Relaxed structures from a DFT study of the aqueous equilibrium [Al(H2O)6]³⁺ + NO2⁻ ⇌ [Al(NO2)(H2O)5]²⁺ + H2O; ligand, in any protonation state: nitrite

They can include metastable forms and fragments. Learned potentials proposed many of the starting structures.

A dissolved species (1 Al, 10 H, 1 N and 7 O atoms, charge +2, singlet), relaxed in B3LYP-D4 in a continuum of water:
19
pbc="F F F"
Al -0.066 -0.128 -0.072
O 1.736 3.286 -0.365
N 1.19 2.341 0.15
O 0.796 1.422 -0.689
O 0.043 -0.793 -1.849
O -0.948 -1.736 0.453
O -1.817 0.591 -0.421
O -0.171 0.556 1.703
O 1.587 -1.03 0.337
H -0.504 -1.538 -2.153
H 0.233 -0.222 -2.613
H -0.495 -2.431 0.96
H -1.89 -1.746 0.697
H -2.073 0.802 -1.335
H -2.169 1.297 0.149
H -0.133 -0.022 2.484
H 0.355 1.361 1.884
H 2.18 -1.293 -0.388
H 2.147 -0.716 1.068

A dissolved species (1 Al, 10 H, 1 N and 7 O atoms, charge +2, singlet), relaxed in B3LYP-D4 in a continuum of water:
19
pbc="F F F"
Al 0.143 0.021 0.081
O -2.74 1.632 -1.935
N -2.004 0.776 -1.51
O -1.087 1.211 -0.689
O -1.057 -0.484 1.505
O 1.44 -1.102 0.914
O 1.48 0.391 -1.254
O -0.482 -1.428 -0.987
O 0.771 1.478 1.111
H -1.28 0.171 2.188
H -1.873 -0.972 1.297
H 1.189 -1.774 1.57
H 2.217 -1.428 0.427
H 1.846 1.29 -1.323
H 1.365 0.054 -2.159
H -1.322 -1.281 -1.465
H -0.461 -2.348 -0.671
H 0.38 2.367 1.12
H 1.474 1.427 1.779

A dissolved species (1 Al, 10 H, 1 N and 7 O atoms, charge +2, singlet), relaxed in B3LYP-D4 in a continuum of water:
19
pbc="F F F"
Al 0.005 -0.141 0.018
O 2.61 2.206 -1.622
N 1.541 1.815 -1.222
O 1.567 0.626 -0.684
O 1.107 -1.531 0.698
O -1.534 -1.013 0.743
O -1.076 1.244 -0.715
O 0.175 0.835 1.67
O -0.292 -1.189 -1.571
H 2.068 -1.429 0.804
H 0.791 -2.171 1.358
H -2.175 -1.47 0.172
H -2.015 -0.649 1.505
H -1.91 1.526 -0.3
H -0.604 2.037 -1.041
H 0.412 0.382 2.498
H -0.458 1.54 1.895
H 0.356 -1.872 -1.815
H -0.569 -0.747 -2.392

A dissolved species (1 Al, 10 H, 1 N and 7 O atoms, charge +2, singlet), relaxed in B3LYP-D4 in a continuum of water:
19
pbc="F F F"
Al -0.024 0.09 0.034
O -1.265 -3.575 0.007
N -0.507 -2.642 -0.097
O -1.045 -1.479 0.154
O -1.644 1.045 0.244
O -0.208 0.161 -1.879
O 0.274 0.145 1.939
O 0.974 1.717 -0.042
O 1.594 -0.899 -0.153
H -1.716 2.01 0.331
H -2.52 0.644 0.373
H 0.568 0.102 -2.462
H -0.849 0.76 -2.298
H 0.905 -0.475 2.345
H -0.488 0.217 2.54
H 0.935 2.319 -0.805
H 1.133 2.248 0.757
H 1.506 -1.847 -0.375
H 2.374 -0.541 -0.611

A dissolved species (1 Al, 10 H, 1 N and 7 O atoms, charge +2, singlet), relaxed in B3LYP-D4 in a continuum of water:
19
pbc="F F F"
Al 0.128 0.016 0.104
O -2.755 1.628 -1.913
N -2.017 0.772 -1.491
O -1.105 1.205 -0.661
O -1.065 -0.48 1.532
O 1.426 -1.112 0.932
O 1.463 0.387 -1.235
O -0.501 -1.432 -0.962
O 0.746 1.473 1.154
H -1.289 0.181 2.211
H -1.882 -0.967 1.326
H 1.177 -1.781 1.593
H 2.202 -1.437 0.446
H 1.804 1.293 -1.331
H 1.361 0.02 -2.13
H -1.335 -1.278 -1.451
H -0.49 -2.352 -0.646
H 0.509 2.393 0.948
H 1.623 1.471 1.574

A dissolved species with 12 outer waters (1 Al, 34 H, 1 N and 19 O atoms, charge +2, singlet), relaxed in B3LYP-D4 in a continuum of water:
55
pbc="F F F"
Al -0.415 0.481 0.143
O -2.73 2.552 -2.305
N -1.939 1.703 -1.951
O -1.686 1.7 -0.681
O -1.694 0.162 1.481
O 0.9 -0.562 1.033
O 0.877 0.869 -1.194
O -1.064 -1.01 -0.83
O 0.208 2.018 1.138
H -2.01 0.876 2.107
H -1.889 -0.748 1.868
H 0.707 -1.132 1.823
H 1.511 -1.103 0.445
H 0.935 1.793 -1.579
H 1.151 0.208 -1.884
H -1.1 -1.042 -1.818
H -1.142 -1.942 -0.472
H 0.146 2.958 0.795
H 1.075 1.918 1.56
O -1.148 -0.688 -3.493
H -1.853 -1.076 -4.034
H -1.428 0.229 -3.292
O 0.596 -2.399 2.977
H 1.185 -2.397 3.746
H 0.904 -3.128 2.387
O -2.114 -2.23 2.465
H -2.035 -2.767 1.645
H -1.229 -2.343 2.878
O -0.121 4.471 0.21
H 0.304 5.198 0.691
H -1.083 4.515 0.424
O -1.322 -3.461 0.106
H -0.429 -3.822 0.341
H -1.734 -4.102 -0.492
O 1.202 -4.06 0.885
H 1.726 -3.451 0.306
H 1.631 -4.927 0.838
O -2.69 3.824 0.841
H -3.515 4.241 0.546
H -2.531 3.076 0.22
O -2.629 2.109 3.01
H -2.697 2.829 2.339
H -1.995 2.432 3.668
O 1.517 -1.026 -2.984
H 2.138 -0.806 -3.695
H 0.622 -1.039 -3.391
O 2.38 -2.077 -0.541
H 2.103 -1.84 -1.453
H 3.353 -1.906 -0.491
O 0.915 3.338 -2.11
H 1.798 3.699 -2.277
H 0.561 3.854 -1.351
O 5.076 -1.623 -0.383
H 5.318 -0.759 -0.753
H 5.385 -1.588 0.536
